Relaxed structures from a DFT study of BuSH adsorbed on Co(0001), with a full layer of H in fcc hollows

They can include metastable forms and reference structures, such as a clean host or a free molecule. Learned potentials proposed many of the starting structures, and made any amorphous part.

A slab (C4Co64H26S, net moment 115.7 μB), relaxed in r2SCAN+rVV10 with the first 32 atoms held:
95
Lattice="9.8533 0 0 -4.9267 8.5332 0 0 0 28" pbc="T T F"
Co 0 1.422 5
Co 2.463 1.422 5
Co 4.927 1.422 5
Co 7.39 1.422 5
Co -1.232 3.555 5
Co 1.232 3.555 5
Co 3.695 3.555 5
Co 6.158 3.555 5
Co -2.463 5.689 5
Co 0 5.689 5
Co 2.463 5.689 5
Co 4.927 5.689 5
Co -3.695 7.822 5
Co -1.232 7.822 5
Co 1.232 7.822 5
Co 3.695 7.822 5
Co 1.232 0.711 7.001
Co 3.695 0.711 7.001
Co 6.158 0.711 7.001
Co 8.622 0.711 7.001
Co 0 2.844 7.001
Co 2.463 2.844 7.001
Co 4.927 2.844 7.001
Co 7.39 2.844 7.001
Co -1.232 4.978 7.001
Co 1.232 4.978 7.001
Co 3.695 4.978 7.001
Co 6.158 4.978 7.001
Co -2.463 7.111 7.001
Co 0 7.111 7.001
Co 2.463 7.111 7.001
Co 4.927 7.111 7.001
Co -0.024 1.435 9.053
Co 2.44 1.436 9.054
Co 4.903 1.435 9.055
Co 7.366 1.435 9.055
Co -1.256 3.569 9.052
Co 1.209 3.569 9.053
Co 3.672 3.569 9.053
Co 6.135 3.568 9.053
Co -2.487 5.703 9.052
Co -0.023 5.703 9.054
Co 2.44 5.704 9.054
Co 4.902 5.702 9.051
Co -3.719 7.836 9.052
Co -1.255 7.836 9.054
Co 1.208 7.836 9.055
Co 3.671 7.836 9.053
Co 1.212 0.724 11.031
Co 3.673 0.725 11.038
Co 6.135 0.725 11.041
Co 8.595 0.727 11.036
Co -0.026 2.859 11.032
Co 2.441 2.859 11.037
Co 4.905 2.856 11.037
Co 7.367 2.854 11.038
Co -1.254 4.992 11.031
Co 1.211 4.992 11.038
Co 3.668 4.99 11.033
Co 6.135 4.99 11.029
Co -2.486 7.126 11.034
Co -0.022 7.125 11.036
Co 2.438 7.126 11.039
Co 4.902 7.122 11.028
H 9.835 0.007 11.943
H 7.372 4.274 11.948
H 6.14 6.414 11.947
H 2.445 0.012 11.961
H 4.905 0.011 11.965
H 7.369 0.009 11.967
H 1.209 2.148 11.952
H 3.675 2.145 11.965
H 6.14 2.147 11.969
H 8.603 2.152 11.963
H -0.016 4.277 11.956
H 2.443 4.277 11.967
H 4.902 4.278 11.953
H -1.253 6.413 11.956
H 1.211 6.411 11.966
H 3.673 6.41 11.955
H 1.194 0.895 14.029
H 6.178 4.946 14.018
H 4.811 7.046 13.961
H -1.152 5.076 14.163
H -2.547 7.184 14.185
H -1.779 3.588 14.875
C 6.686 5.264 14.937
C 5.289 7.368 14.891
S 0.291 0.65 14.995
C -1.765 4.675 14.976
C -3.165 6.788 15.003
H 4.657 7.023 15.713
H 6.089 4.864 15.764
H -1.262 4.918 15.916
H -2.698 7.128 15.932

A slab (C4Co64H26S, net moment 115.7 μB), relaxed in r2SCAN+rVV10 with the first 32 atoms held:
95
Lattice="9.8533 0 0 -4.9267 8.5332 0 0 0 28" pbc="T T F"
Co 0 1.422 5
Co 2.463 1.422 5
Co 4.927 1.422 5
Co 7.39 1.422 5
Co -1.232 3.555 5
Co 1.232 3.555 5
Co 3.695 3.555 5
Co 6.158 3.555 5
Co -2.463 5.689 5
Co 0 5.689 5
Co 2.463 5.689 5
Co 4.927 5.689 5
Co -3.695 7.822 5
Co -1.232 7.822 5
Co 1.232 7.822 5
Co 3.695 7.822 5
Co 1.232 0.711 7.001
Co 3.695 0.711 7.001
Co 6.158 0.711 7.001
Co 8.622 0.711 7.001
Co 0 2.844 7.001
Co 2.463 2.844 7.001
Co 4.927 2.844 7.001
Co 7.39 2.844 7.001
Co -1.232 4.978 7.001
Co 1.232 4.978 7.001
Co 3.695 4.978 7.001
Co 6.158 4.978 7.001
Co -2.463 7.111 7.001
Co 0 7.111 7.001
Co 2.463 7.111 7.001
Co 4.927 7.111 7.001
Co -0.028 1.438 9.053
Co 2.436 1.437 9.052
Co 4.9 1.438 9.053
Co 7.362 1.438 9.054
Co -1.26 3.571 9.055
Co 1.203 3.571 9.053
Co 3.667 3.57 9.052
Co 6.132 3.571 9.054
Co -2.49 5.704 9.055
Co -0.028 5.705 9.055
Co 2.435 5.705 9.053
Co 4.9 5.703 9.052
Co -3.722 7.837 9.052
Co -1.259 7.837 9.054
Co 1.203 7.838 9.055
Co 3.667 7.838 9.052
Co 1.204 0.728 11.028
Co 3.67 0.726 11.032
Co 6.132 0.726 11.037
Co 8.591 0.727 11.036
Co -0.029 2.86 11.037
Co 2.435 2.859 11.031
Co 4.901 2.861 11.032
Co 7.363 2.86 11.038
Co -1.259 4.992 11.039
Co 1.203 4.994 11.036
Co 3.668 4.992 11.029
Co 6.133 4.996 11.039
Co -2.491 7.123 11.036
Co -0.027 7.125 11.04
Co 2.434 7.128 11.036
Co 4.901 7.121 11.029
H 2.441 0.015 11.947
H 9.823 0.007 11.943
H 3.668 2.149 11.948
H 4.902 0.013 11.962
H 7.367 0.014 11.966
H 1.206 2.147 11.955
H 6.134 2.145 11.961
H 8.599 2.146 11.966
H -0.021 4.279 11.965
H 2.438 4.278 11.952
H 4.904 4.286 11.953
H 7.363 4.28 11.966
H -1.254 6.412 11.965
H 1.21 6.412 11.966
H 3.67 6.416 11.951
H 6.13 6.412 11.965
H 0.824 0.765 14.024
H 3.554 0.849 13.999
H 4.644 3.111 14.074
H 2.142 2.915 14.174
H 3.22 5.201 14.169
C 3.008 1.098 14.914
H 4.795 5.442 14.93
S 1.487 0.102 14.989
C 2.778 2.596 15.01
C 4.084 3.384 14.976
C 3.856 4.889 15.003
H 3.609 0.741 15.755
H 4.711 3.086 15.823
H 2.22 2.825 15.923
H 3.357 5.194 15.926

A slab (C4Co64H26S, net moment 115.7 μB), relaxed in r2SCAN+rVV10 with the first 32 atoms held:
95
Lattice="9.8533 0 0 -4.9267 8.5332 0 0 0 28" pbc="T T F"
Co 0 1.422 5
Co 2.463 1.422 5
Co 4.927 1.422 5
Co 7.39 1.422 5
Co -1.232 3.555 5
Co 1.232 3.555 5
Co 3.695 3.555 5
Co 6.158 3.555 5
Co -2.463 5.689 5
Co 0 5.689 5
Co 2.463 5.689 5
Co 4.927 5.689 5
Co -3.695 7.822 5
Co -1.232 7.822 5
Co 1.232 7.822 5
Co 3.695 7.822 5
Co 1.232 0.711 7.001
Co 3.695 0.711 7.001
Co 6.158 0.711 7.001
Co 8.622 0.711 7.001
Co 0 2.844 7.001
Co 2.463 2.844 7.001
Co 4.927 2.844 7.001
Co 7.39 2.844 7.001
Co -1.232 4.978 7.001
Co 1.232 4.978 7.001
Co 3.695 4.978 7.001
Co 6.158 4.978 7.001
Co -2.463 7.111 7.001
Co 0 7.111 7.001
Co 2.463 7.111 7.001
Co 4.927 7.111 7.001
Co -0.025 1.437 9.054
Co 2.439 1.436 9.054
Co 4.902 1.437 9.054
Co 7.364 1.437 9.055
Co -1.258 3.57 9.054
Co 1.206 3.57 9.052
Co 3.671 3.57 9.053
Co 6.133 3.569 9.053
Co -2.488 5.703 9.053
Co -0.025 5.704 9.055
Co 2.438 5.704 9.053
Co 4.902 5.704 9.053
Co -3.72 7.837 9.053
Co -1.256 7.836 9.052
Co 1.206 7.837 9.055
Co 3.669 7.837 9.052
Co 1.207 0.724 11.031
Co 3.675 0.729 11.036
Co 6.135 0.725 11.037
Co 8.593 0.728 11.037
Co -0.03 2.862 11.035
Co 2.444 2.859 11.031
Co 4.899 2.855 11.039
Co 7.368 2.856 11.038
Co -1.254 4.991 11.035
Co 1.205 4.992 11.038
Co 3.67 4.992 11.03
Co 6.133 4.992 11.033
Co -2.486 7.122 11.032
Co -0.023 7.125 11.037
Co 2.437 7.126 11.037
Co 4.902 7.124 11.032
H 2.455 0.005 11.944
H 9.821 0.01 11.949
H 1.209 2.162 11.94
H 4.904 0.013 11.964
H 7.371 0.011 11.966
H 3.67 2.143 11.972
H 6.136 2.148 11.964
H 8.605 2.143 11.97
H -0.021 4.279 11.967
H 2.439 4.277 11.954
H 4.904 4.276 11.953
H 7.37 4.278 11.957
H -1.253 6.411 11.959
H 1.212 6.411 11.967
H 3.672 6.413 11.954
H 6.138 6.417 11.954
H 6.025 4.983 14.099
H -2.504 7.14 14.059
H 4.839 7.181 14.077
H 3.495 5.017 14.154
S 1.845 0.769 14.749
C -3.069 7.489 14.929
H 4.153 3.597 14.967
C 4.094 4.686 15.008
C 5.474 5.329 14.982
C 5.405 6.852 14.956
H -2.49 7.222 15.816
H 4.851 7.215 15.83
H 1.131 1.027 15.859
H 3.55 4.961 15.915
H 6.055 5 15.85

A slab (C4Co64H26S, net moment 114.9 μB), relaxed in r2SCAN+rVV10 with the first 32 atoms held:
95
Lattice="9.8533 0 0 -4.9267 8.5332 0 0 0 28" pbc="T T F"
Co 0 1.422 5
Co 2.463 1.422 5
Co 4.927 1.422 5
Co 7.39 1.422 5
Co -1.232 3.555 5
Co 1.232 3.555 5
Co 3.695 3.555 5
Co 6.158 3.555 5
Co -2.463 5.689 5
Co 0 5.689 5
Co 2.463 5.689 5
Co 4.927 5.689 5
Co -3.695 7.822 5
Co -1.232 7.822 5
Co 1.232 7.822 5
Co 3.695 7.822 5
Co 1.232 0.711 7.001
Co 3.695 0.711 7.001
Co 6.158 0.711 7.001
Co 8.622 0.711 7.001
Co 0 2.844 7.001
Co 2.463 2.844 7.001
Co 4.927 2.844 7.001
Co 7.39 2.844 7.001
Co -1.232 4.978 7.001
Co 1.232 4.978 7.001
Co 3.695 4.978 7.001
Co 6.158 4.978 7.001
Co -2.463 7.111 7.001
Co 0 7.111 7.001
Co 2.463 7.111 7.001
Co 4.927 7.111 7.001
Co -0.032 1.401 9.038
Co 2.454 1.402 9.038
Co 4.917 1.442 9.044
Co 7.363 1.442 9.048
Co -1.27 3.573 9.042
Co 1.209 3.592 9.02
Co 3.691 3.572 9.039
Co 6.139 3.569 9.049
Co -2.485 5.694 9.043
Co 4.907 5.694 9.049
Co -1.239 7.824 9.034
Co 3.662 7.826 9.04
Co -0.022 5.7 9.057
Co 2.443 5.701 9.057
Co -3.717 7.843 9.06
Co 1.213 7.834 9.058
H 1.212 2.056 10.197
Co 3.719 0.72 10.995
Co 8.565 0.724 11.01
Co -0.071 2.9 10.982
Co 2.484 2.905 10.976
Co 4.916 2.866 11.033
Co 7.358 2.858 11.042
Co 6.135 4.987 11.016
Co -2.47 7.109 10.983
Co -0.026 7.13 11.049
Co 2.447 7.126 11.046
Co 4.887 7.114 10.998
Co 6.136 0.712 11.061
Co -1.244 5.009 11.069
Co 1.21 4.974 11.054
Co 3.668 5.011 11.068
Co 1.206 0.769 11.33
H 3.665 2.139 11.922
H 8.609 2.137 11.948
H 6.134 6.428 11.894
H -2.41 8.498 11.904
H 4.84 8.487 11.943
H 4.925 0.003 11.999
H 7.363 0.009 11.987
H 6.134 2.138 11.973
H -0.005 4.276 12
H 2.435 4.28 11.996
H 4.913 4.29 11.962
H 7.366 4.288 11.957
H -1.241 6.418 11.983
H 1.21 6.415 11.953
H 3.666 6.419 11.991
S 1.235 1.575 13.612
H -2.875 7.34 13.765
H 3.466 0.963 13.964
H 0.2 0.936 14.197
H -1.747 5.146 14.309
H -0.474 7.304 14.384
C 2.57 0.738 14.549
C -2.539 7.773 14.711
C -1.244 7.084 15.133
C -1.414 5.576 15.258
H -3.331 7.574 15.443
H 2.66 1.248 15.51
H -0.475 5.091 15.529
H -2.158 5.323 16.017
H -0.887 7.505 16.079

A slab (C4Co64H26S, net moment 98.7 μB), relaxed in rev-vdW-DF2 with the first 32 atoms held:
95
Lattice="9.8918 0 0 -4.9459 8.5665 0 0 0 28.1092" pbc="T T F"
Co 0 1.428 5.019
Co 2.473 1.428 5.019
Co 4.946 1.428 5.019
Co 7.419 1.428 5.019
Co -1.237 3.569 5.019
Co 1.237 3.569 5.019
Co 3.709 3.569 5.019
Co 6.182 3.569 5.019
Co -2.473 5.711 5.019
Co 0 5.711 5.019
Co 2.473 5.711 5.019
Co 4.946 5.711 5.019
Co -3.709 7.853 5.019
Co -1.237 7.853 5.019
Co 1.237 7.853 5.019
Co 3.709 7.853 5.019
Co 1.237 0.714 7.028
Co 3.709 0.714 7.028
Co 6.182 0.714 7.028
Co 8.656 0.714 7.028
Co 0 2.855 7.028
Co 2.473 2.855 7.028
Co 4.946 2.855 7.028
Co 7.419 2.855 7.028
Co -1.237 4.997 7.028
Co 1.237 4.997 7.028
Co 3.709 4.997 7.028
Co 6.182 4.997 7.028
Co -2.473 7.139 7.028
Co 0 7.139 7.028
Co 2.473 7.139 7.028
Co 4.946 7.139 7.028
Co -0.002 1.428 9.048
Co 2.472 1.429 9.048
Co 4.945 1.428 9.049
Co 7.417 1.428 9.049
Co -1.238 3.57 9.047
Co 1.236 3.57 9.048
Co 3.708 3.57 9.048
Co 6.181 3.569 9.047
Co -2.474 5.712 9.047
Co -0.001 5.712 9.048
Co 2.471 5.712 9.048
Co 4.944 5.711 9.045
Co -3.711 7.853 9.046
Co -1.237 7.854 9.048
Co 1.235 7.854 9.049
Co 3.707 7.854 9.048
Co 1.235 0.714 11.027
Co 3.708 0.716 11.031
Co 6.181 0.715 11.033
Co 8.651 0.716 11.032
Co -0.004 2.858 11.027
Co 2.471 2.857 11.03
Co 4.944 2.856 11.03
Co 7.418 2.855 11.03
Co -1.238 4.998 11.027
Co 1.235 4.999 11.031
Co 3.706 4.997 11.027
Co 6.18 4.997 11.025
Co -2.475 7.14 11.027
Co -0.002 7.14 11.03
Co 2.47 7.141 11.031
Co 4.943 7.139 11.024
H 1.23 2.147 11.945
H 4.939 4.286 11.949
H 7.415 4.284 11.946
H -1.243 6.429 11.949
H 3.704 6.428 11.948
H 6.178 6.429 11.941
H 4.943 8.565 11.942
H 2.467 0.003 11.95
H 4.939 0.003 11.955
H 7.412 0 11.958
H 3.704 2.145 11.955
H 6.179 2.146 11.956
H -1.241 2.151 11.955
H -0.004 4.285 11.951
H 2.468 4.286 11.955
H 1.231 6.428 11.955
H 1.131 0.904 14.029
H 4.805 7.055 13.96
H 6.213 4.958 14.064
H -1.151 5.118 14.239
H -2.587 7.23 14.218
C 5.268 7.391 14.902
S 0.214 0.648 14.997
H -1.772 3.634 14.995
C 6.704 5.302 14.993
C -3.213 6.832 15.038
C -1.772 4.733 15.064
H 4.624 7.038 15.723
H 6.096 4.9 15.823
H -1.279 5.012 16.007
H -2.759 7.193 15.976

A slab (C4Co64H26S, net moment 100.5 μB), relaxed in vdW-DF2 with the first 32 atoms held:
95
Lattice="10.2031 0 0 -5.1016 8.8362 0 0 0 28.994" pbc="T T F"
Co 0 1.472 5.178
Co 2.55 1.472 5.178
Co 5.102 1.472 5.178
Co 7.652 1.472 5.178
Co -1.276 3.681 5.178
Co 1.276 3.681 5.178
Co 3.826 3.681 5.178
Co 6.377 3.681 5.178
Co -2.55 5.891 5.178
Co 0 5.891 5.178
Co 2.55 5.891 5.178
Co 5.102 5.891 5.178
Co -3.826 8.1 5.178
Co -1.276 8.1 5.178
Co 1.276 8.1 5.178
Co 3.826 8.1 5.178
Co 1.276 0.736 7.25
Co 3.826 0.736 7.25
Co 6.377 0.736 7.25
Co 8.928 0.736 7.25
Co 0 2.945 7.25
Co 2.55 2.945 7.25
Co 5.102 2.945 7.25
Co 7.652 2.945 7.25
Co -1.276 5.155 7.25
Co 1.276 5.155 7.25
Co 3.826 5.155 7.25
Co 6.377 5.155 7.25
Co -2.55 7.363 7.25
Co 0 7.363 7.25
Co 2.55 7.363 7.25
Co 5.102 7.363 7.25
Co -0.003 1.475 9.332
Co 2.549 1.475 9.332
Co 5.099 1.474 9.334
Co 7.649 1.474 9.334
Co -1.278 3.683 9.333
Co 1.273 3.684 9.334
Co 3.824 3.683 9.333
Co 6.374 3.682 9.332
Co -2.553 5.892 9.331
Co -0.002 5.893 9.333
Co 2.548 5.893 9.333
Co 5.098 5.891 9.33
Co -3.829 8.102 9.329
Co -1.277 8.102 9.332
Co 1.273 8.102 9.334
Co 3.822 8.102 9.332
Co 1.274 0.739 11.373
Co 3.823 0.74 11.381
Co 6.373 0.739 11.383
Co 8.921 0.741 11.38
Co -0.005 2.95 11.378
Co 2.547 2.948 11.381
Co 5.098 2.948 11.381
Co 7.649 2.947 11.381
Co -1.279 5.157 11.377
Co 1.272 5.157 11.382
Co 3.821 5.157 11.379
Co 6.373 5.155 11.374
Co -2.554 7.368 11.374
Co -0.004 7.367 11.38
Co 2.546 7.367 11.382
Co 5.096 7.365 11.369
H 2.541 0.005 12.27
H 5.093 0.005 12.274
H 7.643 0.003 12.275
H 10.2 0.001 12.255
H 1.266 2.212 12.268
H 3.818 2.214 12.274
H 6.37 2.215 12.276
H 8.92 2.219 12.273
H -0.008 4.423 12.272
H 2.544 4.423 12.274
H 5.093 4.424 12.269
H 7.644 4.423 12.266
H -1.286 6.633 12.267
H 1.267 6.632 12.275
H 3.821 6.634 12.269
H 6.369 6.634 12.257
H 0.866 1.04 14.522
H 4.842 7.392 14.502
H 6.348 5.312 14.557
H -1.329 5.544 14.693
H -2.855 7.631 14.705
C 5.313 7.725 15.43
S 0.038 0.739 15.547
H -1.892 4.049 15.451
C -1.92 5.14 15.521
C 6.835 5.667 15.473
C -3.445 7.209 15.528
H 6.263 5.245 16.308
H 4.708 7.353 16.259
H -1.428 5.431 16.453
H -2.991 7.572 16.456
